Relaxed surfaces of CuIn3As2Se2 (P-4m2)

Miller indices refer to the conventional cell with roughly a = 4.3 Å, c = 11.9 Å. A slab's termination, or an adsorbate's site, needn't be the most stable one. Unless it was free, the lattice is the bulk crystal's, which may come from another functional.

A (100) slab (6 As, 3 Cu, 9 In and 6 Se atoms), relaxed in r2SCAN+rVV10 with the first 8 atoms held:
24
Lattice="4.2241 0 0 0 11.7306 0 0 0 24.9003" pbc="T T F"
Cu 0 0 11.394
As 2.112 4.315 11.394
In 0 5.865 11.394
Se 2.112 10.527 11.394
Se 0 1.203 13.506
In 2.112 2.774 13.506
As 0 7.416 13.506
In 2.112 8.956 13.506
As 2.112 4.162 6.826
Se 2.112 10.497 7.149
In 0 5.472 7.58
Cu 0 11.281 7.791
In 2.112 2.878 9.133
In 2.112 8.998 9.2
As 0 7.435 9.295
Se 0 1.316 9.387
As 2.112 4.342 15.64
Se 2.112 10.568 15.603
Cu 0 0.142 15.696
In 0 5.957 15.74
In 2.112 2.27 17.166
In 2.112 8.567 17.252
Se 0 1.019 17.98
As 0 7.287 18.042

A (113) slab (10 As, 5 Cu, 15 In and 10 Se atoms), relaxed in r2SCAN+rVV10 with the first 15 atoms held:
40
Lattice="5.9738 0 0 2.9869 14.7615 0 0 0 25.9562" pbc="T T F"
Cu 2.987 7.509 10.976
Se 4.48 5.646 11.432
In 2.987 3.491 11.665
As 4.48 1.361 11.917
In 5.974 13.983 12.163
As 7.467 11.844 12.408
In 5.974 9.714 12.66
Se 7.467 7.558 12.893
Cu 5.974 5.696 13.349
Se 1.493 3.833 13.806
In 5.974 1.678 14.039
As 4.48 14.309 14.291
In 2.987 12.17 14.536
As 4.48 10.031 14.782
In 2.987 7.9 15.034
As 4.675 1.078 7.305
As 3.747 5.787 7.437
In 3.288 3.231 7.93
Se 7.581 11.491 8.011
In 6.377 13.827 8.282
Se 2.054 7.004 8.765
In 5.84 5.461 9.164
Cu 6.075 10.264 9.156
As 1.322 3.273 9.598
In 5.883 1.113 9.702
As 4.451 13.755 9.997
In 3.002 11.575 10.284
Se 4.467 9.374 10.476
Se 4.414 5.701 15.23
Cu 2.834 3.923 15.864
Se 4.466 2.057 16.129
In 6.141 14.58 16.39
As 7.607 12.406 16.757
In 6.42 5.985 16.891
In 6.065 10.238 16.896
Cu 0.479 1.886 17.428
As 1.695 8.204 17.377
Se 1.556 3.924 17.855
In 4.055 12.206 18
Se 1.575 0.042 18.435

A (201) slab (10 As, 5 Cu, 15 In and 10 Se atoms), relaxed in r2SCAN+rVV10 with the first 16 atoms held:
40
Lattice="4.2241 0 0 0 23.8384 0 0 0 24.52" pbc="T T F"
As 0 18.469 10.35
In 2.112 19.985 10.622
Se 2.112 9.612 10.901
Cu 0 10.796 11.114
Se 0 0.061 11.327
In 2.112 1.608 11.606
As 2.112 15.043 11.879
In 0 16.569 12.153
As 0 6.176 12.428
In 2.112 7.692 12.701
Se 2.112 21.157 12.979
Cu 0 22.341 13.193
Se 0 11.606 13.406
In 2.112 13.153 13.684
As 2.112 2.749 13.957
In 0 4.275 14.232
Se 0 0.6 7.158
As 2.112 15.609 7.422
In 2.112 1.887 7.828
As 0 6.828 7.908
In 0 16.766 8.363
Se 2.112 21.756 8.786
In 2.112 7.952 8.919
Cu 0 22.822 9.062
Se 0 12.317 9.259
In 2.112 13.89 9.457
As 2.112 3.549 9.802
In 0 5.135 9.937
As 0 17.693 14.519
Cu 0 9.701 14.722
In 2.112 19.208 14.823
In 2.112 0.345 14.944
Se 2.112 8.781 15.15
Se 0 22.936 15.725
In 0 15.401 15.775
As 2.112 13.963 16.228
In 2.112 6.441 16.313
As 0 5.049 16.793
Cu 0 20.857 16.864
Se 2.112 20.051 17.267

A (213) slab (14 As, 7 Cu, 21 In and 14 Se atoms), relaxed in r2SCAN+rVV10 with the first 20 atoms held:
56
Lattice="9.4454 0 0 -1.8891 13.0278 0 0 0 25.9286" pbc="T T F"
Cu 5.667 4.931 10.928
In 2.834 2.022 11.285
Se 3.778 6.425 11.255
Se 0.945 3.847 11.452
In 7.556 11.855 11.779
As 7.556 0.635 11.955
In 4.723 8.661 12.273
As 2.834 10.459 12.453
Cu 1.889 5.752 12.629
In 8.501 2.843 12.986
Se 0 7.247 12.956
Se 6.612 4.669 13.153
In 3.778 12.677 13.48
As 3.778 1.457 13.656
In 0.945 9.483 13.974
As -0.945 11.281 14.154
Cu 7.556 6.574 14.33
In 4.723 3.665 14.687
Se 5.667 8.068 14.657
Se 2.834 5.491 14.854
As 4.558 7.908 7.159
Se 1.714 5.044 7.662
In 1.61 1.451 7.776
Se 8.428 2.223 7.977
As 3.612 12.017 8.201
Cu 3.232 3.612 8.501
In 5.794 6.375 8.694
As 0.726 9.074 8.74
In 5.098 9.983 8.659
In 2.52 7.224 8.815
Cu 0.205 3.913 9.118
In 6.776 0.903 9.416
Se 7.867 5.534 9.818
Se 4.894 2.898 9.894
In 1.859 11.098 9.99
As -0.073 12.885 10.177
In -0.731 7.974 10.527
As 6.63 9.602 10.776
In 1.938 0.442 15.255
As 0.122 2.329 15.378
In 6.731 10.215 15.787
As 4.797 12.113 15.944
Cu 3.949 7.182 16.144
In 7.368 1.532 16.446
Se 1.959 9.071 16.419
Se -0.769 6.281 16.462
In 1.122 4.457 16.565
In 2.474 11.582 16.973
As 5.932 3.544 17.111
Cu -0.198 8.517 17.095
In 6.257 6.555 17.464
As 2.552 0.146 17.866
In 3.751 2.479 17.967
Se 7.21 9.109 18.086
Se 3.793 6.525 18.482
As 2.4 4.561 18.884

A (112) slab (8 As, 4 Cu, 12 In and 8 Se atoms), relaxed in r2SCAN+rVV10 with the first 14 atoms held:
32
Lattice="5.9738 0 0 0 13.1641 0 0 0 26.3892" pbc="T T F"
In 0 2.516 11.234
Cu 2.987 9.098 11.234
As 1.493 0.456 11.861
Se 4.48 7.348 12.019
In 0 11.57 12.493
In 2.987 5.27 12.637
Se 1.493 9.492 13.111
As 4.48 3.22 13.269
In 2.987 1.16 13.896
Cu 0 7.742 13.896
As 4.48 12.265 14.523
Se 1.493 5.992 14.681
In 2.987 10.215 15.155
In 0 3.915 15.299
Se 2.041 11.914 7.789
In 0.1 0.113 8.501
As 4.47 1.97 9.042
Cu 0.534 10.655 9.18
Se 1.637 8.561 9.283
In 3.185 13.042 9.981
Se 4.538 10.821 10.45
As 1.731 4.395 10.45
In 0.473 6.647 10.467
Se 4.657 8.367 15.846
Cu 3.467 6.368 15.943
As 1.466 1.802 15.964
In 0.079 12.783 16.585
Se 4.512 4.725 17.318
As 1.275 10.499 17.258
In 3.498 2.371 17.479
In 3.02 12.019 18.2
As 4.786 0.541 18.83

A (216) slab (16 As, 8 Cu, 24 In and 16 Se atoms), relaxed in r2SCAN+rVV10 with the first 27 atoms held:
64
Lattice="9.4454 0 0 -3.7782 16.3119 0 0 0 24.4821" pbc="T T F"
As 0.945 10.979 10.129
In 4.723 1.286 10.3
Se 1.889 6.772 10.253
Cu 3.778 5.251 10.409
In 1.889 13.407 10.409
In 2.834 9.215 10.519
Se -0.945 4.385 11.246
As 0 0.179 11.37
As -2.834 12.291 11.487
Se 7.556 8.085 11.611
In 0.945 2.599 11.658
Cu 0 6.563 11.768
In -1.889 14.719 11.768
In -0.945 10.527 11.878
Se 4.723 5.698 12.604
As 5.667 1.492 12.728
As 2.834 13.604 12.846
In 6.612 3.912 13.017
Se 3.778 9.398 12.97
Cu 5.667 7.876 13.127
In 3.778 16.032 13.127
In 4.723 11.84 13.236
Se 0.945 7.011 13.963
As 1.889 2.804 14.087
As -0.945 14.917 14.204
Se 0 10.71 14.328
In 2.834 5.224 14.375
As -2.203 12.375 7.037
As -1.233 8.275 7.146
Se 0.782 0.392 7.312
Se -0.122 4.117 7.461
In -1.597 14.648 8.02
In -0.623 10.606 8.074
In 0.255 6.501 8.234
Cu 1.287 2.453 8.296
As 3.525 13.741 8.422
As 4.466 9.584 8.54
Se 6.573 1.787 8.596
Cu 7.519 4.035 9.022
Se 5.637 5.468 8.956
In 5.419 11.995 9.02
In 4.464 16.099 8.978
In 6.421 7.953 9.124
Se 2.839 3.086 9.938
As -0.014 15.175 10.036
In 3.793 1.058 14.566
Cu 1.983 9.079 14.606
In 0.944 13.11 14.584
Cu -2.174 10.425 15.188
Se 6.668 8.181 15.327
In -0.329 2.51 15.365
As 7.568 4.538 15.47
In -3.081 14.407 15.497
As 8.42 0.013 15.721
Se 5.607 11.973 15.811
In 4.355 7.779 16.369
In -0.32 6.983 16.494
Cu 3.38 11.699 16.532
In 5.361 3.721 16.584
In 2.31 15.861 16.794
Se 2.599 9.544 16.879
As 3.425 5.418 16.951
Se 1.787 13.352 17.074
As 4.326 1.37 17.163
